Relaxed structures: Fm-3m YP(100) on Fm-3m Pt(100)

5 cells of YP(100) on 10 of Pt(100), with [031] along [01-2]; the film is strained by −1.8% and −1.8% in the plane and +0.5% along its normal. The learned potential PET-MAD placed the film on the substrate, for up to three pairs of terminations. DFT then relaxed up to 6 Å on each side of the interface, with the rest of the substrate held and the rest of the film rigid, and the same atoms of each slab alone.

The interface (25 P, 60 Pt and 25 Y atoms), relaxed in r2SCAN+rVV10:
110
Lattice="2.7828 8.3482 0 -8.3482 2.7828 0 0 0 38.4" pbc="T T F"
Pt -4.173 1.393 7.464
Pt -1.391 1.393 7.464
Pt -6.956 4.176 7.464
Pt -4.173 4.176 7.464
Pt -1.391 4.176 7.464
Pt 1.392 4.176 7.464
Pt -4.173 6.959 7.464
Pt -1.391 6.959 7.464
Pt 1.392 6.959 7.464
Pt -4.173 9.742 7.464
Pt 0 0 9.376
Pt -5.566 2.783 9.376
Pt -2.783 2.783 9.376
Pt 0 2.783 9.376
Pt -5.566 5.565 9.376
Pt -2.783 5.565 9.376
Pt 0 5.565 9.376
Pt -5.566 8.348 9.376
Pt -2.783 8.348 9.376
Pt 0 8.348 9.376
Pt -4.175 1.391 11.338
Pt -1.392 1.391 11.338
Pt -6.958 4.174 11.338
Pt -4.175 4.174 11.338
Pt -1.392 4.174 11.338
Pt 1.39 4.174 11.338
Pt -4.175 6.957 11.338
Pt -1.392 6.957 11.338
Pt 1.39 6.957 11.338
Pt -4.175 9.74 11.338
Pt 0.025 2.748 13.268
Pt -5.609 2.798 13.269
Pt -2.783 2.766 13.265
Pt -5.573 5.62 13.268
Pt -2.754 5.597 13.261
Pt 0.062 5.566 13.279
Pt -0.012 8.316 13.277
Pt 2.767 8.303 13.299
Pt -2.819 8.365 13.28
Pt -5.563 8.369 13.356
Pt -4.222 4.237 15.11
Pt -1.29 4.2 15.118
Pt -1.38 1.27 15.19
Pt -1.347 6.979 15.249
Pt -1.48 9.712 15.176
Pt -6.962 4.161 15.261
Pt -6.897 6.959 15.347
Pt -4.167 7.039 15.291
Pt 1.373 6.903 15.438
Pt -4.234 9.777 15.391
Pt -2.76 2.809 16.85
Pt -2.752 5.535 17.038
Pt -0.037 2.732 17.152
Pt -5.48 2.827 17.253
Pt -5.49 5.583 17.33
Pt -0.049 8.416 17.336
Pt -0.064 5.45 17.421
Pt -2.819 8.39 17.362
Pt 2.712 8.36 17.446
Pt -5.575 8.328 17.514
P -4.968 4.196 19.219
P -1.476 8.631 19.312
Y -2.605 2.582 19.516
P -0.97 4.879 19.53
P -0.358 0.92 19.582
Y -3.254 6.445 19.603
Y -7.136 5.981 19.661
Y 0.804 7.017 19.693
Y -3.798 10.271 19.66
P -5.418 8.099 19.794
Y -0.404 0.901 22.401
P -2.647 2.573 22.37
Y -4.871 4.227 22.405
Y -0.968 4.804 22.388
P -3.192 6.444 22.424
Y -1.513 8.682 22.393
P -3.723 10.356 22.448
P -7.091 5.895 22.459
P 0.698 7.033 22.474
Y -5.415 8.122 22.473
P -0.408 0.895 25.263
Y -2.634 2.565 25.263
P -4.86 4.235 25.263
P -0.964 4.791 25.263
Y -7.086 5.904 25.263
Y -3.191 6.461 25.263
Y 0.705 7.017 25.263
P -5.417 8.13 25.263
P -1.521 8.687 25.263
Y -3.747 10.357 25.263
Y -0.409 0.896 28.115
P -2.637 2.566 28.091
Y -4.862 4.235 28.115
Y -0.966 4.792 28.115
P -7.09 5.905 28.091
P -3.194 6.462 28.091
P 0.702 7.019 28.091
Y -5.418 8.131 28.115
Y -1.522 8.688 28.115
P -3.75 10.358 28.091
Y -2.635 2.568 30.857
Y -7.088 5.907 30.857
Y -3.192 6.464 30.857
Y 0.704 7.02 30.857
Y -3.748 10.359 30.857
P -0.408 0.898 30.979
P -4.861 4.237 30.979
P -0.965 4.793 30.979
P -5.417 8.133 30.979
P -1.521 8.689 30.979

The strained slab of Fm-3m YP(100) alone (25 P and 25 Y atoms), relaxed in r2SCAN+rVV10:
50
Lattice="2.7828 8.3482 0 -8.3482 2.7828 0 0 0 25.6" pbc="T T F"
P -0.393 0.902 7.084
P -4.846 4.242 7.084
P -0.95 4.798 7.084
P -5.402 8.138 7.084
P -1.506 8.694 7.084
Y -2.62 2.573 7.206
Y -7.072 5.912 7.206
Y -3.177 6.469 7.206
Y 0.719 7.025 7.206
Y -3.733 10.364 7.206
Y -0.394 0.901 9.948
Y -4.847 4.24 9.948
Y -0.951 4.797 9.948
Y -5.403 8.136 9.948
Y -1.507 8.693 9.948
P -2.622 2.571 9.972
P -7.074 5.91 9.972
P -3.178 6.467 9.972
P 0.717 7.023 9.972
P -3.735 10.363 9.972
P -0.391 0.901 12.8
Y -2.617 2.57 12.8
P -4.844 4.24 12.8
P -0.948 4.797 12.8
Y -7.07 5.91 12.8
Y -3.174 6.466 12.8
Y 0.722 7.023 12.8
P -5.4 8.136 12.8
P -1.504 8.693 12.8
Y -3.731 10.362 12.8
P -2.621 2.572 15.628
P -7.073 5.911 15.628
P -3.177 6.467 15.628
P 0.719 7.024 15.628
P -3.734 10.363 15.628
Y -0.393 0.901 15.652
Y -4.845 4.241 15.652
Y -0.949 4.797 15.652
Y -5.402 8.137 15.652
Y -1.506 8.693 15.652
Y -2.619 2.573 18.394
Y -7.071 5.912 18.394
Y -3.175 6.469 18.394
Y 0.721 7.026 18.394
Y -3.732 10.365 18.394
P -0.392 0.903 18.516
P -4.844 4.242 18.516
P -0.948 4.799 18.516
P -5.401 8.138 18.516
P -1.505 8.695 18.516
